Relaxed structures: I4/mmm WSi2(110) on Pm-3m CoAl(110)

5 cells of WSi2(110) on 8 of CoAl(110), with [3-31] along [1-10]; the film is strained by +1.7% and −0.1% in the plane and +0.0% along its normal. The learned potential PET-MAD placed the film on the substrate, for up to three pairs of terminations. DFT then relaxed up to 6 Å on each side of the interface, with the rest of the substrate held and the rest of the film rigid, and the same atoms of each slab alone.

The interface (48 Al, 48 Co, 60 Si and 30 W atoms), relaxed in r2SCAN+rVV10:
186
Lattice="0 7.9663 0 -11.266 -3.9832 0 0 0 38.4" pbc="T T F"
Al -9.857 0.005 7.47
Al -7.041 0.005 7.47
Al -4.224 0.005 7.47
Al -1.408 0.005 7.47
Al -9.857 3.988 7.47
Al -7.041 3.988 7.47
Al -4.224 3.988 7.47
Al -1.408 3.988 7.47
Co -8.449 -1.989 7.629
Co -5.632 -1.989 7.629
Co -8.449 1.994 7.629
Co -5.632 1.994 7.629
Co -2.816 1.994 7.629
Co 0.001 1.994 7.629
Co -2.816 5.978 7.629
Co 0.001 5.977 7.629
Al -9.858 -1.992 9.52
Al -7.041 -1.992 9.52
Al -9.858 1.991 9.52
Al -7.041 1.991 9.52
Al -4.225 1.991 9.52
Al -1.408 1.991 9.52
Al -4.225 5.974 9.52
Al -1.408 5.974 9.52
Co -8.449 -0.001 9.566
Co -5.633 -0.001 9.566
Co -2.816 -0.001 9.566
Co -8.449 3.982 9.566
Co -5.633 3.982 9.566
Co -2.816 3.982 9.566
Co 0 3.982 9.566
Co 0 7.966 9.566
Co -8.449 -1.992 11.523
Co -5.633 -1.992 11.523
Al -9.858 0 11.514
Al -7.042 0 11.514
Al -4.225 0 11.514
Al -1.409 0 11.514
Co -8.449 1.991 11.523
Co -5.633 1.992 11.523
Co -2.816 1.991 11.523
Co 0 1.992 11.523
Al -9.858 3.983 11.514
Al -7.042 3.983 11.514
Al -4.225 3.983 11.514
Al -1.409 3.983 11.514
Co -2.816 5.975 11.523
Co 0 5.975 11.523
Al -9.863 -1.993 13.496
Al -7.037 -1.991 13.503
Co -8.448 -0.007 13.519
Co -5.633 0.001 13.525
Co -2.817 0.002 13.53
Al -9.853 1.993 13.498
Al -7.049 1.991 13.49
Al -4.225 1.991 13.502
Al -1.4 1.992 13.491
Co -8.447 3.99 13.518
Co -5.632 3.982 13.53
Co -2.816 3.981 13.525
Co -0.002 3.991 13.518
Al -4.223 5.975 13.496
Al -1.412 5.974 13.503
Co -0.003 7.959 13.518
Co -8.453 -1.994 15.488
Al -9.856 0 15.508
Al -7.036 0.008 15.528
Al -4.222 -0.012 15.53
Al -1.42 0.005 15.532
Co -11.263 1.994 15.489
Co -8.438 1.995 15.473
Co -5.659 1.988 15.479
Co -2.792 1.995 15.48
Co -0.009 1.989 15.47
Al -9.857 3.984 15.512
Al -7.028 3.978 15.532
Al -4.229 3.994 15.531
Al -1.413 3.976 15.529
Co -5.612 5.978 15.498
Co -2.834 5.971 15.501
Al -4.226 1.991 17.258
Al -7.079 -1.985 17.357
Al -9.894 1.995 17.446
Al -1.361 5.969 17.38
Al -9.825 -1.994 17.453
Co -11.244 -0.048 17.508
Co -8.468 0.042 17.522
Co -0.003 0.043 17.51
Al -7.054 1.989 17.504
Al -1.399 1.994 17.501
Co -8.441 3.949 17.523
Al -4.221 5.974 17.507
Co -5.612 0.006 17.665
Co -2.837 -0.004 17.691
Co -5.615 3.986 17.706
Co -2.842 3.976 17.651
Si -8.765 -0.716 19.664
Si -4.268 -0.617 19.665
Si -6.542 0.615 19.698
Si -11.023 0.719 19.653
Si -1.975 0.666 19.706
W -4.258 1.99 19.724
Si -11.011 3.283 19.66
Si -6.542 3.323 19.701
Si -1.972 3.363 19.703
Si -4.245 4.6 19.664
Si -8.779 4.67 19.672
W -11.052 -1.999 19.768
W -6.46 -1.983 19.788
W -8.723 1.999 19.77
W -2.067 5.963 19.795
Si -9.902 -2.652 21.947
Si -7.635 -1.338 21.944
W -9.892 0 21.942
Si -3.131 1.339 21.937
Si -9.882 2.65 21.944
Si -5.387 2.643 21.936
Si -0.884 5.32 21.943
W -5.378 0.003 21.971
W -0.88 0.004 21.956
Si -7.641 1.322 21.964
Si -0.875 2.659 21.964
W -7.636 3.977 21.958
W -3.14 3.979 21.971
Si -5.378 5.308 21.953
Si -3.14 6.641 21.958
W -11.017 -1.991 24.214
W -6.513 -1.993 24.215
Si -8.776 -0.657 24.212
Si -4.267 -0.658 24.219
Si -11.008 0.656 24.213
Si -6.502 0.658 24.217
Si -1.997 0.655 24.214
W -8.767 1.99 24.214
W -4.259 1.991 24.218
Si -11.027 3.325 24.216
Si -6.52 3.327 24.214
Si -2.016 3.325 24.217
Si -8.756 4.641 24.216
Si -4.25 4.64 24.218
W -2.004 5.975 24.215
Si -9.901 -2.648 26.473
Si -7.629 -1.336 26.473
W -9.892 -0.001 26.473
W -5.385 -0.001 26.473
W -0.879 -0.001 26.473
Si -7.648 1.335 26.473
Si -3.141 1.335 26.473
Si -9.883 2.647 26.473
Si -5.376 2.647 26.473
Si -0.87 2.647 26.473
W -7.638 3.983 26.473
W -3.132 3.983 26.473
Si -5.394 5.318 26.473
Si -0.888 5.318 26.473
Si -3.123 6.63 26.473
W -11.017 -1.99 28.674
W -6.511 -1.99 28.674
Si -8.766 -0.66 28.744
Si -4.26 -0.66 28.744
Si -11.016 0.662 28.746
Si -6.509 0.662 28.746
Si -2.003 0.662 28.746
W -8.764 1.993 28.674
W -4.257 1.993 28.674
Si -11.02 3.323 28.744
Si -6.513 3.323 28.744
Si -2.007 3.323 28.744
Si -8.762 4.645 28.746
Si -4.256 4.645 28.746
W -2.004 5.976 28.674
W -9.889 -0.001 30.863
W -5.382 -0.001 30.863
W -0.876 -0.001 30.863
W -7.636 3.983 30.863
W -3.129 3.983 30.863
Si -9.916 -2.629 31.014
Si -7.615 -1.347 31.014
Si -7.662 1.354 31.014
Si -3.156 1.354 31.014
Si -9.868 2.636 31.014
Si -5.362 2.636 31.014
Si -0.856 2.636 31.014
Si -5.409 5.337 31.014
Si -0.903 5.337 31.014
Si -3.109 6.619 31.014

The strained slab of I4/mmm WSi2(110) alone (60 Si and 30 W atoms), relaxed in r2SCAN+rVV10:
90
Lattice="0 7.9663 0 -11.266 -3.9832 0 0 0 25.6" pbc="T T F"
Si -8.798 -0.623 7.105
Si -4.292 -0.623 7.105
Si -10.982 0.618 7.105
Si -6.476 0.618 7.105
Si -1.969 0.618 7.105
Si -11.051 3.36 7.105
Si -6.545 3.36 7.105
Si -2.038 3.36 7.105
Si -8.729 4.601 7.105
Si -4.222 4.601 7.105
W -11.017 -1.994 7.253
W -6.51 -1.994 7.253
W -8.763 1.989 7.253
W -4.257 1.989 7.253
W -2.004 5.972 7.253
Si -9.897 -2.649 9.379
Si -7.63 -1.34 9.379
W -9.89 -0.003 9.428
W -5.383 -0.003 9.428
W -0.877 -0.003 9.428
Si -7.643 1.334 9.379
Si -3.137 1.334 9.379
Si -9.883 2.643 9.379
Si -5.376 2.643 9.379
Si -0.87 2.643 9.379
W -7.636 3.98 9.428
W -3.13 3.98 9.428
Si -5.39 5.317 9.379
Si -0.884 5.317 9.379
Si -3.123 6.627 9.379
W -11.017 -1.995 11.668
W -6.51 -1.995 11.668
Si -8.766 -0.664 11.663
Si -4.26 -0.664 11.663
Si -11.014 0.657 11.663
Si -6.507 0.657 11.663
Si -2.001 0.657 11.663
W -8.763 1.988 11.668
W -4.257 1.988 11.668
Si -11.02 3.319 11.663
Si -6.513 3.319 11.663
Si -2.007 3.319 11.663
Si -8.76 4.641 11.663
Si -4.254 4.641 11.663
W -2.004 5.971 11.668
Si -9.899 -2.652 13.922
Si -7.628 -1.34 13.922
W -9.89 -0.004 13.922
W -5.384 -0.004 13.922
W -0.877 -0.004 13.922
Si -7.646 1.331 13.922
Si -3.14 1.331 13.922
Si -9.881 2.643 13.922
Si -5.375 2.643 13.922
Si -0.868 2.643 13.922
W -7.637 3.979 13.922
W -3.13 3.979 13.922
Si -5.393 5.314 13.922
Si -0.886 5.314 13.922
Si -3.121 6.627 13.922
W -11.015 -1.994 16.123
W -6.509 -1.994 16.123
W -8.762 1.989 16.123
W -4.256 1.989 16.123
W -2.003 5.972 16.123
Si -8.765 -0.664 16.194
Si -4.258 -0.664 16.194
Si -11.014 0.658 16.195
Si -6.508 0.658 16.195
Si -2.001 0.658 16.195
Si -11.018 3.319 16.194
Si -6.512 3.319 16.194
Si -2.005 3.319 16.194
Si -8.761 4.641 16.195
Si -4.255 4.641 16.195
W -9.887 -0.004 18.312
W -5.381 -0.004 18.312
W -0.874 -0.004 18.312
W -7.634 3.979 18.312
W -3.128 3.979 18.312
Si -9.914 -2.633 18.463
Si -7.614 -1.351 18.463
Si -7.661 1.35 18.463
Si -3.154 1.35 18.463
Si -9.867 2.632 18.463
Si -5.361 2.632 18.463
Si -0.854 2.632 18.463
Si -5.408 5.333 18.463
Si -0.901 5.333 18.463
Si -3.107 6.615 18.463
